Relaxed surfaces of RhAuSn4 (P4/mmm)

Miller indices refer to the conventional cell with roughly a = 4.6 Å, c = 6.7 Å. A slab's termination, or an adsorbate's site, needn't be the most stable one. Unless it was free, the lattice is the bulk crystal's, which may come from another functional.

A (001) slab with CO added as an adsorbate (4 Au, 1 C, 1 O, 4 Rh and 16 Sn atoms), relaxed in RPBE with the first 17 atoms held:
26
Lattice="6.6124 0 0 0 6.6124 0 0 0 27.7962" pbc="T T F"
Au 3.306 0 6.565
Sn 1.533 1.773 7.715
Sn 5.079 1.773 7.715
Sn 1.533 4.839 7.715
Sn 5.079 4.839 7.715
Rh 0 0 9.431
Rh 3.306 3.306 9.431
Sn 1.659 1.647 10.876
Sn 4.953 1.647 10.876
Sn 1.659 4.965 10.876
Sn 4.953 4.965 10.876
Au 0 3.306 12.63
Au 3.306 0 12.667
Sn 1.647 1.659 14.42
Sn 4.965 1.659 14.42
Sn 1.647 4.953 14.42
Sn 4.965 4.953 14.42
Rh 0 0 15.859
Rh 3.306 3.307 15.859
Sn 1.704 1.601 17.552
Sn 4.909 1.601 17.552
Sn 1.701 5.006 17.554
Sn 4.911 5.006 17.554
Au 0 3.305 19.119
C 0 3.214 21.142
O 0 3.085 22.287

A (001) slab (4 Au, 4 Rh and 16 Sn atoms), relaxed in RPBE with the first 17 atoms held:
24
Lattice="6.6124 0 0 0 6.6124 0 0 0 27.7962" pbc="T T F"
Au 3.306 0 6.565
Sn 1.533 1.773 7.715
Sn 5.079 1.773 7.715
Sn 1.533 4.839 7.715
Sn 5.079 4.839 7.715
Rh 0 0 9.431
Rh 3.306 3.306 9.431
Sn 1.659 1.647 10.876
Sn 4.953 1.647 10.876
Sn 1.659 4.965 10.876
Sn 4.953 4.965 10.876
Au 0 3.306 12.63
Au 3.306 0 12.667
Sn 1.647 1.659 14.42
Sn 4.965 1.659 14.42
Sn 1.647 4.953 14.42
Sn 4.965 4.953 14.42
Rh 0 0 15.86
Rh 3.306 3.306 15.86
Sn 1.776 1.531 17.574
Sn 4.836 1.531 17.574
Sn 1.776 5.083 17.573
Sn 4.836 5.083 17.574
Au 0 3.307 18.699

A (101) slab with H added as an adsorbate (4 Au, 1 H, 4 Rh and 16 Sn atoms), relaxed in r2SCAN with the first 12 atoms held:
25
Lattice="-9.177 0 0 -4.5885 -8.012 0 0 0 20.0783" pbc="T T F"
Sn -6.883 -3.659 6.029
Sn -2.294 -3.659 6.029
Sn -9.177 -0.01 5.975
Sn -4.588 -0.01 5.975
Au -11.471 -6.484 6.789
Au -6.883 -6.484 6.789
Rh -9.177 -2.447 7.182
Rh -4.588 -2.447 7.182
Sn -9.177 -5.118 7.73
Sn -4.588 -5.118 7.73
Sn -6.883 -1.185 7.837
Sn -2.294 -1.185 7.837
Sn -6.883 -6.664 9.719
Sn -11.471 -6.758 9.758
Sn -9.137 -2.745 9.853
Sn -4.629 -2.745 9.853
Rh -9.189 -5.424 10.403
Rh -4.576 -5.424 10.403
Au -2.294 -1.346 10.735
Au -6.883 -1.408 10.894
Sn -11.471 -4.174 11.372
Sn -9.171 -7.841 11.628
Sn -4.594 -7.841 11.628
Sn -6.883 -4.227 11.565
H -2.294 -3.977 13.09

A (101) slab (4 Au, 4 Rh and 16 Sn atoms), relaxed in r2SCAN:
24
Lattice="4.5885 0 0 0 8.012 0 0 0 27.6012" pbc="T T F"
Sn 0 7.938 7.186
Sn 2.294 4.232 7.289
Au 2.294 1.403 8.111
Rh 0 5.452 8.345
Sn 0 2.802 9.04
Sn 2.294 6.735 9.065
Sn 2.294 1.442 11.007
Sn 0 5.3 10.975
Rh 0 2.684 11.852
Au 2.294 6.725 11.943
Sn 2.294 3.969 12.796
Sn 0 0.152 12.945
Sn 0 2.733 14.656
Sn 2.294 6.928 14.805
Rh 0 0.201 15.749
Au 2.294 4.173 15.658
Sn 2.294 1.443 16.594
Sn 0 5.597 16.626
Sn 2.294 4.162 18.536
Sn 0 0.083 18.561
Rh 0 5.445 19.257
Au 2.294 1.482 19.49
Sn 2.294 6.666 20.313
Sn 0 2.959 20.415

A (001) slab (4 Au, 4 Rh and 16 Sn atoms), relaxed in r2SCAN:
24
Lattice="6.4891 0 0 0 6.4891 0 0 0 27.476" pbc="T T F"
Au 3.245 0 7.9
Sn 1.491 1.754 8.919
Sn 4.999 1.754 8.919
Sn 1.491 4.735 8.919
Sn 4.999 4.735 8.919
Rh 0 0 10.621
Rh 3.245 3.245 10.621
Sn 1.632 1.613 12.031
Sn 4.857 1.613 12.031
Sn 1.632 4.876 12.031
Sn 4.857 4.876 12.031
Au 0 3.245 13.707
Au 3.245 0 13.769
Sn 1.613 1.632 15.445
Sn 4.876 1.632 15.445
Sn 1.613 4.857 15.445
Sn 4.876 4.857 15.445
Rh 0 0 16.855
Rh 3.245 3.245 16.855
Sn 1.754 1.491 18.557
Sn 4.735 1.491 18.557
Sn 1.754 4.999 18.557
Sn 4.735 4.999 18.557
Au 0 3.245 19.576

A (102) slab (10 Au, 10 Rh and 40 Sn atoms), relaxed in r2SCAN:
60
Lattice="9.177 0 0 0 11.2852 0 0 0 27.6925" pbc="T T F"
Sn 2.294 3.46 7.349
Sn 6.883 3.338 7.386
Au 2.294 0.772 7.692
Sn 0.003 6.752 8.425
Sn 4.586 6.752 8.425
Sn 4.852 1.242 8.466
Sn 8.913 1.242 8.466
Rh 4.604 4.089 8.74
Rh 9.161 4.089 8.74
Au 6.883 7.842 9.74
Au 2.294 7.759 9.786
Sn 6.883 10.642 9.787
Sn 2.294 4.968 9.892
Sn 6.883 5.029 9.89
Sn 2.294 10.567 9.946
Sn 0.003 2.888 11.084
Sn 4.585 2.888 11.084
Sn 4.599 8.697 11.205
Sn 9.167 8.697 11.205
Rh 4.593 0.172 11.257
Rh 9.173 0.172 11.257
Sn 2.294 1.019 12.472
Sn 6.883 0.983 12.456
Au 2.294 3.892 12.496
Au 6.883 3.869 12.493
Sn 2.294 6.81 12.564
Sn 6.883 6.799 12.554
Rh 0 7.645 13.846
Rh 4.588 7.645 13.846
Sn 0 10.416 13.772
Sn 4.588 10.416 13.772
Sn 0 4.874 13.92
Sn 4.589 4.874 13.92
Sn 2.294 8.491 15.138
Sn 6.883 8.481 15.129
Au 2.294 0.137 15.199
Au 6.883 0.113 15.197
Sn 2.294 3.022 15.237
Sn 6.883 2.987 15.221
Rh 0.004 3.833 16.436
Rh 4.584 3.833 16.436
Sn 0.01 6.594 16.488
Sn 4.578 6.594 16.488
Sn 4.592 1.117 16.609
Sn 9.174 1.117 16.609
Sn 6.883 4.723 17.747
Sn 2.294 10.262 17.803
Sn 6.883 10.322 17.8
Sn 2.294 4.648 17.906
Au 6.883 7.532 17.906
Au 2.294 7.448 17.953
Rh 0.016 11.201 18.952
Rh 4.573 11.201 18.952
Sn 0.264 2.764 19.227
Sn 4.325 2.764 19.227
Sn 4.591 8.538 19.267
Sn 9.174 8.538 19.267
Au 6.883 3.233 20
Sn 6.883 0.545 20.343
Sn 2.294 0.667 20.306

A (100) slab (6 Au, 6 Rh and 24 Sn atoms), relaxed in r2SCAN:
36
Lattice="4.5885 0 0 0 13.136 0 0 0 28.1055" pbc="T T F"
Sn 2.294 5.07 7.249
Sn 2.294 8.066 7.249
Rh 0 6.568 7.506
Sn 0 1.507 9.342
Sn 0 11.629 9.342
Au 2.294 3.239 9.467
Sn 0 4.964 9.535
Sn 0 8.172 9.535
Au 2.294 9.897 9.467
Sn 2.294 1.539 11.685
Sn 2.294 11.597 11.685
Rh 0 0 11.787
Sn 2.294 5.026 11.801
Rh 0 6.568 11.812
Sn 2.294 8.11 11.801
Sn 0 1.559 14.009
Sn 0 11.577 14.009
Au 2.294 3.284 14.053
Sn 0 5.009 14.096
Sn 0 8.127 14.096
Au 2.294 9.852 14.053
Rh 0 0 16.294
Sn 2.294 1.542 16.305
Rh 0 6.568 16.318
Sn 2.294 11.594 16.305
Sn 2.294 5.029 16.42
Sn 2.294 8.107 16.42
Sn 0 1.604 18.57
Au 2.294 3.329 18.639
Au 2.294 9.807 18.639
Sn 0 11.532 18.57
Sn 0 5.061 18.764
Sn 0 8.075 18.764
Rh 0 0 20.599
Sn 2.294 1.498 20.857
Sn 2.294 11.638 20.857
